Relaxed structures from a DFT study of an O vacancy near the interface of amorphous Al2O3 on amorphous InGaZn4O7

They can include metastable forms and reference structures, such as a clean host or a free molecule. Learned potentials proposed many of the starting structures, and made any amorphous part.

A periodic cell (Al52Ga11In11O154Zn44, charge +2), relaxed in r2SCAN:
272
Lattice="11 0 0 0 11 0 0 0 25.5228" pbc="T T T"
O 2.196 0.33 0.037
Zn 3.591 4.405 0.05
Al 3.636 1.359 0.063
Zn 0.567 1.332 0.21
O 5.547 3.921 0.166
O 8.571 7.754 0.174
Al 10.701 4.581 0.359
Zn 2.264 6.975 0.375
Zn 10.529 7.912 0.411
Zn 5.105 8.643 0.386
Ga 6.652 0.505 0.524
O 7.012 9.733 0.59
In 7.566 5.817 0.657
O 3.223 8.846 0.79
Zn 8.621 2.316 1.416
O 3.001 5.607 1.443
O 6.024 7.201 1.436
O 3.973 1.885 1.719
O 10.424 1.565 1.833
O 6.883 1.369 2.133
O 7.768 3.996 2.063
O 0.879 7.614 2.086
In 7.752 8.454 2.131
O 10.861 4.477 2.15
In 5.719 3.203 2.27
Zn 4.468 6.529 2.382
Zn 1.361 5.707 2.576
O 8.719 6.612 2.583
Zn 2.369 8.902 2.614
Zn 10.68 10.904 2.784
O 9.538 9.358 2.987
O 1.667 10.69 3.04
Ga 3.059 0.964 3.052
Zn 0.329 2.782 3.171
O 4.872 4.879 3.315
Zn 10.478 7.664 3.501
In 8.939 4.821 3.645
O 3.797 7.918 3.624
O 6.958 9.593 3.666
O 2.155 2.424 3.824
Zn 6.313 0.635 3.871
O 4.392 10.993 3.858
O 5.495 2.521 4.389
Zn 5.265 8.974 4.428
O 1.947 5.467 4.451
In 3.434 3.847 4.641
Ga 8.647 10.005 4.635
O 10.189 3.372 4.712
O 10.284 0.166 4.801
Zn 5.745 5.747 4.814
O 0.935 8.406 4.842
O 9.945 6.335 5.07
Zn 2.607 7.303 5.066
Zn 1.08 10.365 5.064
O 7.563 5.014 5.288
O 7.667 0.431 5.389
O 6.348 7.38 5.554
Zn 4.274 0.497 5.74
In 0.37 4.828 5.742
Zn 9.405 1.571 5.915
Ga 8.12 6.858 5.928
O 8.895 8.657 5.891
O 4.631 4.674 6.089
O 2.404 0.206 6.218
In 6.434 3.248 6.179
O 5.08 9.747 6.221
In 10.776 7.976 6.566
O 1.793 3.56 6.67
O 3.233 7.721 6.843
Zn 6.645 10.775 6.934
Zn 1.471 1.639 7.006
O 5.392 1.454 7.066
O 8.179 2.484 7.153
Zn 5.274 8.09 7.169
O 0.549 6.161 7.434
Zn 2.773 9.593 7.45
O 10.67 1.453 7.61
O 0.783 9.363 7.664
O 8.641 6.826 7.782
Zn 4.629 5.111 7.968
O 6.189 4.023 8.233
Zn 2.29 6.817 8.238
Zn 9.661 2.857 8.537
Ga 1.927 3.839 8.515
O 5.569 6.766 8.522
O 6.762 9.69 8.528
Zn 4.193 1.206 8.565
Zn 10.983 10.807 8.623
Zn 6.932 2.308 8.759
Zn 7.246 5.594 8.834
O 2.545 2.146 8.931
Zn 10.193 5.691 8.882
O 3.828 10.325 8.943
O 3.074 5.121 9.133
In 8.282 8.45 9.141
O 0.347 3.988 9.419
O 8.74 4.459 9.371
O 9.461 10.08 9.745
O 2.455 7.703 9.904
O 5.609 1.446 9.975
O 8.509 2.018 10.066
Zn 5.676 10.309 10.102
O 10.442 7.092 10.216
O 1.133 10.992 10.229
Zn 5.35 7.391 10.297
O 7.439 7.048 10.534
In 2.809 9.652 10.688
Ga 8.53 0.356 10.83
In 2.071 1.727 10.973
Ga 1.081 7.266 11.009
Ga 8.361 3.627 11.091
Zn 3.412 5.12 11.182
O 4.746 8.928 11.281
Ga 5.348 2.52 11.42
O 6.562 3.926 11.416
Zn 0.329 4.399 11.362
Zn 10.794 10.02 11.365
O 7.066 10.546 11.482
O 3.658 3.221 11.663
Zn 9.065 6.922 11.658
O 3.325 0.338 11.922
O 9.51 4.893 11.865
O 4.849 6.217 11.877
O 1.643 5.762 12.015
O 1.139 8.809 12.009
O 9.759 0.393 12.191
O 0.667 2.673 12.187
Zn 6.588 5.646 12.34
O 9.312 8.551 12.691
O 8.331 2.504 12.92
Zn 7.671 9.487 12.935
Zn 4.678 7.896 12.968
Ga 10.121 1.966 13.149
O 5.48 1.69 13.207
Al 3.97 0.525 13.51
Zn 10.977 8.608 13.644
O 7.825 6.084 13.719
Zn 9.546 5.226 13.8
O 2.963 7.523 13.844
Al 1.884 6.096 13.914
Zn 4.159 3.242 14.049
Ga 7.16 1.688 14.06
Zn 1.497 2.642 14.146
O 0.09 6.657 14.112
O 6.372 8.391 14.105
O 2.623 4.444 14.208
O 0.15 1.191 14.414
O 10.412 3.664 14.376
O 4.203 9.961 14.377
O 3.124 1.634 14.507
O 7.207 10.789 14.548
O 1.212 9.58 14.847
Al 7.545 7.299 14.989
Al 2.829 8.862 14.971
Al 5.797 9.789 15.259
Al 0.337 10.958 15.572
O 7.853 1.853 15.81
O 5.201 3.213 15.765
O 1.669 6.104 15.865
O 9.107 7.709 15.851
O 4.248 5.592 16.004
Al 0.008 6.784 15.952
O 9.674 10.345 15.977
Al 8.123 0.14 16.093
Al 10.67 3.742 16.087
Al 2.656 4.639 16.085
O 1.412 3.289 16.218
O 6.637 6.473 16.215
Al 5.854 4.862 16.359
O 5.387 0.168 16.522
O 10.112 5.39 16.577
O 3.21 8.347 16.606
O 6.587 8.995 16.675
Al 4.938 1.85 16.941
O 0.888 0.561 17.047
O 7.455 4.248 17.014
Al 9.711 8.914 17.024
O 0.324 8.182 17.084
O 9.826 2.878 17.292
Al 3.57 6.508 17.439
Al 1.645 2.016 17.472
Al 7.968 2.56 17.538
Al 8.677 5.351 17.643
O 7.731 0.075 17.817
O 3.365 1.609 17.791
Al 6.461 7.49 17.791
O 2.996 4.721 17.858
Al 1.918 8.628 17.871
Al 6.093 10.294 18.012
O 6.149 2.427 18.149
O 5.122 6.41 18.374
O 7.847 6.636 18.535
O 2.494 7.189 18.654
O 9.447 9.436 18.691
O 2.283 10.078 18.78
O 1.127 2.915 18.899
O 5.842 8.798 18.991
Al 10.223 3.055 19.143
Al 3.37 0.43 19.185
O 8.759 1.944 19.152
O 9.245 4.601 19.174
O 5.127 0.187 19.326
Al 8.948 0.173 19.294
Al 2.5 4.167 19.45
Al 5.759 3.103 19.72
O 3.95 3.117 20.059
O 6.502 4.695 20.064
O 1.162 5.281 20.07
Al 5.23 5.924 20.097
O 0.762 8.442 20.056
Al 10.027 8.53 20.079
O 10.685 0.27 20.24
Al 8.213 5.64 20.203
Al 2.056 6.949 20.351
Al 1.225 10.178 20.373
O 9.347 7.025 20.486
O 3.598 5.595 20.626
Al 5.007 8.665 20.569
O 7.749 10.783 20.577
O 2.473 0.471 20.739
Al 6.116 0.371 20.919
O 10.589 3.014 20.956
O 3.291 8.355 20.984
O 5.907 2.099 21.149
O 5.874 7.192 21.157
Al 0.611 4.356 21.442
Al 10.769 1.413 21.691
O 9.568 9.212 21.663
O 5.288 9.992 21.66
Al 4.231 2.663 21.838
O 2.239 3.747 22.05
O 8.397 5.569 22.053
O 1.84 6.641 22.143
Al 9.051 7.314 22.215
Al 8.409 10.475 22.247
O 0.98 10.085 22.313
Al 2.377 0.33 22.548
O 9.244 1.124 22.522
Al 3.313 5.349 22.517
O 3.979 1.159 22.75
O 4.739 4.108 22.797
Al 2.976 8.089 22.761
O 1.095 1.612 22.948
O 6.835 0.339 22.977
O 10.814 4.811 22.971
O 7.642 7.98 22.989
O 4.228 6.853 23.141
Al 5.989 7.247 23.081
O 10.459 7.507 23.293
O 7.574 3.389 23.394
Al 8.982 4.58 23.356
Al 10.641 9.333 23.365
Al 5.072 10.576 23.399
O 3.261 9.867 23.495
Al 7.91 1.668 23.552
Al 0.838 6.358 23.672
Al 1.675 3.262 23.792
O 8.978 9.958 23.911
Al 6.061 4.235 23.99
O 2.303 5.097 24.09
O 5.764 8.883 24.099
O 6.552 5.903 24.195
O 1.954 7.875 24.236
Al 7.714 8.899 24.568
O 3.063 2.745 24.76
Al 2.14 9.589 25.026
O 5.059 0.423 25.091
O 0.424 3.164 25.12
O 9.091 4.734 25.137
O 0.318 9.564 25.075
O 8.018 1.48 25.279
O 0.361 6.148 25.436

A periodic cell (Al52Ga11In11O154Zn44, charge +1, net moment 1 μB), relaxed in r2SCAN:
272
Lattice="11 0 0 0 11 0 0 0 25.5228" pbc="T T T"
O 2.211 0.331 0.036
Zn 3.614 4.418 0.042
Al 3.651 1.362 0.071
Zn 0.585 1.337 0.22
O 5.571 3.933 0.17
O 8.582 7.746 0.171
Al 10.72 4.582 0.359
Zn 2.272 6.986 0.394
Zn 10.541 7.906 0.407
Zn 5.116 8.638 0.383
Ga 6.676 0.508 0.523
O 7.036 9.738 0.591
In 7.577 5.811 0.651
O 3.238 8.848 0.803
Zn 8.641 2.322 1.428
O 3.015 5.605 1.448
O 6.036 7.195 1.434
O 3.982 1.889 1.728
O 10.44 1.566 1.84
O 6.896 1.379 2.132
O 7.775 4 2.07
O 10.872 4.481 2.15
O 0.893 7.613 2.075
In 7.762 8.451 2.127
In 5.72 3.205 2.281
Zn 4.482 6.528 2.389
Zn 1.371 5.71 2.581
O 8.738 6.617 2.582
Zn 2.374 8.904 2.64
Zn 10.726 10.905 2.805
O 9.546 9.373 2.965
Ga 3.062 0.96 3.063
O 1.683 10.687 3.058
Zn 0.336 2.79 3.178
O 4.886 4.881 3.333
Zn 10.485 7.675 3.493
O 3.804 7.905 3.636
In 8.94 4.832 3.654
O 6.956 9.575 3.664
Zn 6.327 0.616 3.846
O 2.163 2.436 3.817
O 4.417 10.982 3.829
O 5.479 2.504 4.407
O 1.943 5.473 4.456
Zn 5.258 8.974 4.452
Ga 8.657 10.013 4.611
O 10.187 3.377 4.713
In 3.425 3.861 4.65
O 10.285 0.172 4.798
Zn 5.728 5.772 4.847
O 0.936 8.383 4.816
O 9.949 6.323 5.068
Zn 2.612 7.301 5.086
Zn 1.044 10.34 5.197
O 7.555 5.032 5.29
O 7.666 0.427 5.368
O 6.341 7.4 5.588
Zn 4.33 0.57 5.696
In 0.36 4.849 5.758
O 8.911 8.65 5.834
Zn 9.416 1.59 5.893
Ga 8.117 6.878 5.94
O 4.627 4.672 6.1
O 2.466 0.288 6.169
In 6.439 3.263 6.178
O 5.024 9.764 6.232
In 10.767 7.967 6.558
O 1.789 3.616 6.677
O 3.241 7.725 6.858
Zn 6.655 10.753 6.909
Zn 1.511 1.681 6.991
O 5.43 1.448 7.091
O 8.177 2.471 7.139
Zn 5.349 8.136 7.249
O 0.793 9.528 7.399
Zn 2.861 9.628 7.357
O 0.532 6.196 7.471
O 10.694 1.509 7.572
O 8.669 6.869 7.774
Zn 4.617 5.091 7.992
O 6.189 4.009 8.231
Zn 2.307 6.85 8.267
O 6.775 9.559 8.425
Zn 9.661 2.876 8.505
Ga 1.896 3.869 8.533
O 5.533 6.74 8.548
Zn 0.011 10.839 8.547
Zn 4.184 1.193 8.566
Zn 6.89 2.26 8.726
Zn 7.23 5.637 8.793
O 2.53 2.154 8.863
Zn 10.181 5.751 8.938
O 3.823 10.301 8.937
O 3.042 5.162 9.129
O 8.725 4.477 9.285
In 8.346 8.453 9.256
O 0.325 4.024 9.452
O 9.53 10.138 9.69
O 2.146 7.808 9.885
O 5.628 1.33 9.959
Zn 5.647 10.177 9.996
O 8.499 2.012 10.059
O 1.169 0.005 10.158
O 10.205 7.11 10.366
Zn 5.468 7.248 10.41
O 7.445 7.041 10.496
In 2.812 9.616 10.695
Ga 8.509 0.333 10.772
In 2.078 1.736 10.938
Ga 8.284 3.688 10.947
Ga 0.883 7.295 11.084
Zn 3.326 5.093 11.185
O 4.713 8.842 11.253
O 7.169 10.239 11.255
Ga 5.315 2.414 11.407
O 6.511 3.823 11.366
Zn 0.265 4.385 11.444
Zn 10.877 10.217 11.354
O 3.617 3.158 11.464
O 3.234 0.286 11.947
O 9.42 4.783 11.903
O 4.783 6.132 11.895
Zn 8.795 6.737 11.89
O 1.571 5.78 11.992
O 0.606 2.609 12.149
O 0.894 8.825 12.099
O 9.614 0.312 12.254
Zn 6.027 5.041 12.868
Zn 7.503 9.467 12.929
Zn 4.692 7.809 12.988
O 5.551 1.454 13.081
O 8.325 2.526 13.094
Ga 10.119 1.888 13.181
O 8.852 8.142 13.334
Al 3.975 0.543 13.495
O 7.599 5.811 13.727
Zn 10.767 8.539 13.718
Zn 8.923 4.494 13.821
O 2.945 7.545 13.803
Al 1.861 6.129 13.92
Ga 7.098 1.635 14.131
Zn 1.548 2.64 14.107
Zn 4.311 3.437 14.075
O 6.262 8.341 14.136
O 2.579 4.472 14.183
O 0.164 6.692 14.172
O 0.255 1.109 14.341
O 3.251 1.794 14.415
O 10.423 3.586 14.408
O 4.15 10.005 14.407
O 7.169 10.738 14.557
Al 7.715 7.29 14.802
Al 2.788 8.871 14.939
O 1.153 9.534 14.866
Al 5.74 9.744 15.277
Al 0.324 10.929 15.574
O 7.831 1.77 15.865
O 5.239 3.215 15.852
O 1.751 6.131 15.944
O 4.298 5.599 15.95
Al 0.048 6.77 15.973
O 9.18 7.628 15.961
O 9.657 10.32 15.999
Al 8.056 0.037 16.142
Al 10.723 3.741 16.107
Al 2.694 4.632 16.058
O 1.458 3.273 16.204
O 6.762 6.517 16.155
Al 5.929 4.911 16.296
O 5.395 0.168 16.557
O 10.203 5.359 16.632
O 3.252 8.376 16.573
O 6.636 9.046 16.685
O 0.915 0.557 17.025
Al 4.98 1.858 16.991
O 7.52 4.247 16.968
O 0.38 8.181 17.132
Al 9.764 8.888 17.057
O 9.869 2.841 17.283
Al 3.582 6.511 17.379
Al 1.674 2.007 17.462
Al 8.008 2.556 17.54
Al 8.71 5.389 17.609
Al 6.515 7.493 17.727
O 3.389 1.605 17.813
O 3.055 4.713 17.835
Al 1.979 8.639 17.849
O 7.737 0.051 17.883
Al 6.099 10.288 18.037
O 6.208 2.42 18.193
O 5.165 6.404 18.305
O 7.861 6.635 18.549
O 2.567 7.211 18.65
O 9.491 9.437 18.716
O 2.304 10.08 18.792
O 1.16 2.918 18.886
O 5.846 8.782 18.982
Al 10.252 3.059 19.128
Al 3.388 0.431 19.2
O 8.805 1.938 19.162
O 9.262 4.598 19.152
Al 8.969 0.167 19.306
O 5.14 0.181 19.355
Al 2.538 4.167 19.416
Al 5.793 3.115 19.74
Al 5.266 5.951 20.041
O 3.978 3.122 20.062
O 6.527 4.709 20.066
O 1.212 5.281 20.059
O 0.803 8.429 20.099
Al 10.071 8.524 20.093
Al 8.241 5.641 20.182
O 10.72 0.262 20.263
Al 2.103 6.955 20.34
Al 1.257 10.168 20.388
O 9.384 7.02 20.488
O 3.645 5.612 20.615
Al 5.034 8.675 20.568
O 7.777 10.788 20.604
O 2.497 0.469 20.756
Al 6.141 0.378 20.928
O 10.626 3.02 20.948
O 3.321 8.37 20.995
O 5.898 7.199 21.147
O 5.928 2.104 21.17
Al 0.655 4.357 21.429
Al 10.794 1.422 21.689
O 9.599 9.209 21.676
O 5.323 9.993 21.674
Al 4.241 2.669 21.841
O 8.426 5.565 22.049
O 2.28 3.742 22.052
O 1.877 6.635 22.139
Al 9.077 7.309 22.214
O 1.014 10.078 22.337
Al 8.44 10.476 22.26
O 9.275 1.129 22.536
Al 3.35 5.355 22.505
Al 2.4 0.331 22.562
O 3.999 1.163 22.762
O 4.763 4.109 22.804
Al 3.004 8.091 22.764
O 6.863 0.341 23.003
O 1.117 1.618 22.952
O 10.853 4.802 22.965
O 7.668 7.98 22.986
O 4.257 6.857 23.142
Al 6.016 7.246 23.066
Al 9.015 4.579 23.348
O 10.486 7.497 23.296
O 7.602 3.391 23.397
Al 10.667 9.325 23.368
Al 5.097 10.579 23.407
O 3.292 9.867 23.51
Al 7.938 1.671 23.56
Al 0.873 6.354 23.669
Al 1.698 3.267 23.792
O 9.004 9.954 23.922
Al 6.086 4.236 23.987
O 2.333 5.099 24.086
O 5.792 8.88 24.105
O 6.577 5.904 24.188
O 1.982 7.871 24.238
Al 7.731 8.898 24.567
O 3.082 2.749 24.768
Al 2.161 9.587 25.031
O 5.077 0.426 25.102
O 0.447 3.166 25.124
O 9.114 4.735 25.133
O 0.34 9.553 25.082
O 8.043 1.488 25.288
O 0.384 6.144 25.432

A periodic cell (Al52Ga11In11O154Zn44, charge +1, net moment 1 μB), relaxed in r2SCAN:
272
Lattice="11 0 0 0 11 0 0 0 25.5228" pbc="T T T"
O 2.21 0.345 0.011
Zn 3.582 4.411 0.039
Al 3.655 1.371 0.052
Zn 0.587 1.357 0.205
O 5.541 3.925 0.174
O 8.584 7.759 0.181
Al 10.711 4.588 0.342
Zn 2.268 6.997 0.398
Zn 10.54 7.918 0.402
Zn 5.115 8.66 0.38
Ga 6.678 0.516 0.52
O 7.033 9.744 0.586
In 7.583 5.827 0.658
O 3.235 8.862 0.801
Zn 8.636 2.338 1.423
O 3.002 5.607 1.444
O 6.03 7.208 1.431
O 3.965 1.9 1.713
O 10.433 1.573 1.827
O 6.893 1.386 2.131
O 7.759 4.011 2.066
O 10.856 4.484 2.135
O 0.883 7.62 2.073
In 7.751 8.464 2.13
In 5.707 3.207 2.273
Zn 4.474 6.533 2.375
Zn 1.351 5.712 2.568
O 8.726 6.626 2.591
Zn 2.361 8.915 2.63
Zn 10.697 10.916 2.8
Ga 3.044 0.966 3.043
O 9.53 9.378 2.983
O 1.661 10.696 3.044
Zn 0.316 2.799 3.169
O 4.875 4.887 3.323
Zn 10.468 7.673 3.482
O 3.79 7.909 3.624
In 8.914 4.837 3.657
O 6.944 9.585 3.673
Zn 6.319 0.62 3.841
O 2.146 2.445 3.797
O 4.402 10.988 3.806
O 5.464 2.505 4.401
O 1.921 5.476 4.447
Zn 5.234 8.986 4.438
In 3.409 3.867 4.625
Ga 8.64 10.014 4.632
O 10.163 3.384 4.704
O 10.262 0.182 4.804
Zn 5.713 5.774 4.841
O 0.92 8.391 4.801
O 9.92 6.337 5.077
Zn 2.595 7.301 5.066
Zn 1.03 10.354 5.17
O 7.532 5.026 5.297
O 7.647 0.435 5.382
O 6.325 7.405 5.58
Zn 4.313 0.601 5.666
In 0.334 4.859 5.747
Zn 9.392 1.591 5.917
O 8.884 8.658 5.875
Ga 8.092 6.873 5.961
O 2.445 0.317 6.13
O 4.604 4.669 6.084
In 6.419 3.261 6.184
O 4.987 9.776 6.218
In 10.761 7.988 6.543
O 1.735 3.618 6.678
O 3.219 7.73 6.839
Zn 6.614 10.767 6.912
Zn 1.472 1.674 6.993
O 5.4 1.463 7.071
O 8.159 2.482 7.171
Zn 5.335 8.145 7.231
Zn 2.869 9.652 7.292
O 0.792 9.544 7.387
O 0.49 6.208 7.472
O 10.662 1.501 7.6
O 8.596 6.829 7.802
Zn 4.589 5.105 7.963
O 6.153 4.009 8.238
Zn 2.266 6.884 8.246
O 6.744 9.562 8.419
Ga 1.846 3.873 8.527
O 5.501 6.745 8.531
Zn 4.163 1.234 8.553
Zn 9.632 2.848 8.566
Zn 10.972 10.814 8.557
O 2.482 2.154 8.85
Zn 6.891 2.28 8.755
Zn 7.197 5.604 8.845
Zn 10.108 5.714 8.886
O 3.811 10.336 8.875
O 2.994 5.189 9.082
In 8.302 8.458 9.278
O 8.691 4.432 9.386
O 0.293 4.031 9.484
O 9.522 10.123 9.705
O 5.624 1.305 9.94
O 2.09 7.877 9.861
Zn 5.68 10.214 10.009
O 8.473 1.971 10.135
O 1.113 0 10.183
O 10.132 7.083 10.308
Zn 5.418 7.284 10.366
O 7.388 7.018 10.512
In 2.816 9.684 10.605
Ga 8.501 0.278 10.828
In 1.999 1.768 10.929
Ga 0.803 7.332 11
Ga 8.246 3.634 11.058
Zn 3.316 5.075 11.08
O 4.69 8.894 11.196
O 6.45 3.827 11.327
O 7.255 10.039 11.256
Ga 5.278 2.384 11.405
O 3.576 3.158 11.377
Zn 0.15 4.394 11.477
Zn 10.886 10.244 11.453
O 4.696 6.186 11.849
Zn 8.795 6.768 11.829
O 3.136 0.306 11.932
O 1.515 5.808 11.905
O 9.303 4.843 12.029
O 0.519 2.618 12.163
O 0.655 8.704 12.172
O 9.569 0.282 12.342
Zn 5.891 5.028 12.772
O 5.588 1.325 12.928
Zn 4.696 7.912 12.932
Zn 7.524 9.43 13.034
O 8.26 2.534 13.127
Ga 10.046 1.887 13.266
Al 4.002 0.593 13.418
O 8.751 7.87 13.514
Al 1.951 6.158 13.674
O 2.987 7.588 13.784
Zn 8.789 4.408 13.926
Zn 10.703 8.379 13.858
Zn 1.538 2.655 14.083
Zn 4.326 3.513 14.11
O 2.475 4.556 14.204
O 7.211 5.435 14.21
O 6.216 8.316 14.153
Ga 6.995 1.689 14.272
O 3.286 1.872 14.343
O 4.168 10.055 14.302
O 0.232 1.146 14.395
O 10.407 3.639 14.427
O 0.445 6.675 14.445
O 7.138 10.729 14.598
O 1.113 9.55 14.77
Al 2.776 8.984 14.862
Al 7.529 7.226 14.961
Al 5.679 9.751 15.311
O 5.842 2.702 15.367
Al 0.293 10.891 15.565
O 4.543 4.685 15.849
O 8.188 1.675 15.866
Al 6.313 4.797 15.853
O 9.659 10.106 15.936
Al 10.807 3.782 16.104
Al 2.806 4.522 16.096
Al 8.117 10.963 16.142
O 1.527 3.259 16.205
O 6.433 6.54 16.228
Al 0.589 6.683 16.2
O 2.283 6.214 16.286
O 8.924 7.36 16.281
O 3.259 8.753 16.509
O 5.398 0.136 16.561
O 7.855 4.329 16.704
O 6.584 9.006 16.69
O 10.546 5.404 16.768
Al 5.093 1.85 16.855
O 0.939 0.511 17.004
O 0.446 8.201 17.122
Al 9.746 8.736 17.08
O 10.059 2.849 17.302
Al 8.2 2.628 17.421
Al 1.691 1.977 17.467
Al 8.856 5.638 17.497
O 3.462 1.653 17.718
Al 3.448 6.323 17.702
Al 6.395 7.473 17.775
Al 2.076 8.829 17.794
O 7.755 10.971 17.877
O 6.281 2.571 18.015
O 3.109 4.602 17.963
Al 6.102 10.274 18.028
O 5.039 6.463 18.432
O 7.762 6.607 18.571
O 2.513 7.371 18.689
O 9.552 9.431 18.7
O 2.34 10.193 18.849
O 1.231 2.857 18.948
O 5.82 8.811 19.012
O 8.834 1.956 19.078
Al 10.294 3.105 19.113
O 9.29 4.654 19.056
Al 3.445 0.57 19.222
Al 8.991 0.18 19.265
O 5.204 0.272 19.33
Al 5.854 3.079 19.647
Al 2.567 4.1 19.569
O 1.195 5.33 20.031
O 4.03 2.996 20.088
O 6.53 4.674 20.057
Al 8.24 5.64 20.115
Al 5.273 5.905 20.104
Al 10.08 8.565 20.116
O 0.803 8.496 20.18
O 10.732 0.301 20.267
Al 2.018 7.041 20.362
Al 1.28 10.238 20.406
O 9.393 7.041 20.458
O 3.645 5.525 20.627
Al 5.026 8.651 20.584
O 7.833 10.8 20.593
O 2.535 0.525 20.791
Al 6.194 0.359 20.897
O 10.59 3.077 20.939
O 3.325 8.354 21.026
O 6.06 2.101 21.122
O 5.89 7.18 21.177
Al 0.59 4.446 21.416
Al 10.802 1.473 21.679
O 9.599 9.225 21.692
O 5.346 9.996 21.651
Al 4.429 2.609 21.836
O 2.196 3.814 22
O 8.415 5.572 22.003
O 1.864 6.642 22.143
Al 9.075 7.311 22.193
Al 8.469 10.51 22.262
O 1.019 10.129 22.364
O 9.294 1.162 22.546
Al 3.323 5.331 22.493
Al 2.423 0.364 22.578
O 4.07 1.153 22.768
O 4.765 4.081 22.803
Al 3.019 8.079 22.784
O 1.133 1.654 22.938
O 6.882 0.345 22.996
O 10.807 4.853 22.968
O 7.677 7.962 23.001
Al 6.019 7.235 23.077
O 4.255 6.825 23.156
Al 8.977 4.612 23.338
O 10.483 7.516 23.289
O 7.584 3.402 23.401
Al 10.672 9.343 23.368
Al 5.116 10.577 23.393
O 3.308 9.87 23.509
Al 7.944 1.688 23.559
Al 0.858 6.366 23.671
Al 1.692 3.281 23.753
O 9.008 9.97 23.927
Al 6.072 4.235 24.007
O 2.318 5.094 24.078
O 5.794 8.878 24.097
O 6.585 5.895 24.198
O 1.983 7.877 24.242
Al 7.74 8.902 24.561
O 3.075 2.748 24.735
Al 2.161 9.598 25.022
O 5.082 0.424 25.103
O 0.442 3.179 25.101
O 9.1 4.747 25.128
O 0.341 9.559 25.087
O 8.039 1.502 25.287
O 0.379 6.154 25.433
